Tetragonal Mn2CuGaN from first principles

This crystal was modelled from Mn2FeGaN (P4/mmm; itself a constructed crystal) by replacing Fe by Cu.

How was it computed?
VASP relaxed the cell in r2SCAN, with PBE PAW potentials (N, Mn_pv, Cu, Ga_d), a 520 eV cutoff, Gaussian smearing of 0.1 eV. That geometry also served for PBEsol+SOC (VASP). A copy was also relaxed with PBEsol (VASP).

Computing times, on virtual CPUs of a shared Intel Xeon server
Method | k-points | One run
r2SCAN (VASP) | 11×11×11 | not given
PBEsol (VASP) | 11×11×11 | not given
PBEsol+SOC (VASP) | 11×11×11 | not given
HSE06 (VASP) | 6×6×6 | not given
PBEsol+DMFT (w2dynamics) | 14×14×14 | 7.1 min on 8 CPUs
One run is the wall time to compute the 5-atom cell from scratch, at fixed geometry with those k-points, plus any analysis of its bands, orbitals and charges, which differs between methods. DMFT's k-points and times are for primitive cells, which can have fewer atoms, and one run covers its bands and all the iterations of its loop.

A machine-learned potential finds that this structure, once disturbed, distorts and gains at least 13 meV per atom. r2SCAN tends to overstate a metal's moments. The formation energy's elemental references include antiferromagnetic fcc Mn. Optical values are for the mean permittivity over polarisations, from direct transitions, broadened by 0.1 eV or more, and lack excitons, local fields and phonons. They have a k-mesh of their own (22×22×22), which can leave them a few per cent off. Free electrons have Gaussian fillings of 0.2 eV here, and an assumed damping of 0.1 eV. In tests on known metals, the reflectance of orange or red light was typically 5 points off, but up to 30 in coloured ones such as copper and gold. Where d or f shells are partly filled, semilocal DFT can put their empty levels several eV too low, or make an insulator a metal, and the spectrum is then far off. Bulk Mn2CuGaN was computed with parallel spins. At its relaxed geometry under PBEsol, the lower of two antiparallel starts ends about 35 meV per magnetic atom lower, so the moment, gap and stability given are not the ground state's. That test may not hold for r2SCAN, which finds much larger moments.

What does the calculation predict?
Property | r2SCAN | PBEsol | PBEsol+SOC
Formation energy (eV/atom) | −0.218 | −0.180 | n/a
Spin moment per atom (μB) | 1.35 | 0.68 | 1.08
Volume per atom (Å³) | 12.41 | 10.98 | n/a
Reflectance at 589 nm (%) | 51.9 | 45.9 | n/a

It has no band gap in r2SCAN, and the states at the Fermi level are mainly Mn d. Dynamical mean-field theory (PBEsol+DMFT in w2dynamics; U = 6.8 eV and J = 0.76 eV on Mn d; a static U of 6 eV on N p) describes the paramagnet at 600 K. Such results depend on U and J, and some true Mott insulators stay metals. The paramagnet is a bad metal, in which d electrons of Mn scatter too strongly to form quasiparticles, so it has no mass enhancement. It has unscreened d moments of up to 3.0 μB.

What is known of its stability?
At 0 K, the machine-learned potential PET-OMat-S finds it unstable, with imaginary vibration in a supercell of 40 atoms (down to 72i cm⁻¹).

Where are the atoms?
The crystal is tetragonal, P4/mmm (No. 123), with a = 3.979 Å, c = 3.920 Å. Its sites are N 1b (0, 0, 1/2); Mn 2e (0, 1/2, 1/2); Cu 1a (0, 0, 0); Ga 1c (1/2, 1/2, 0).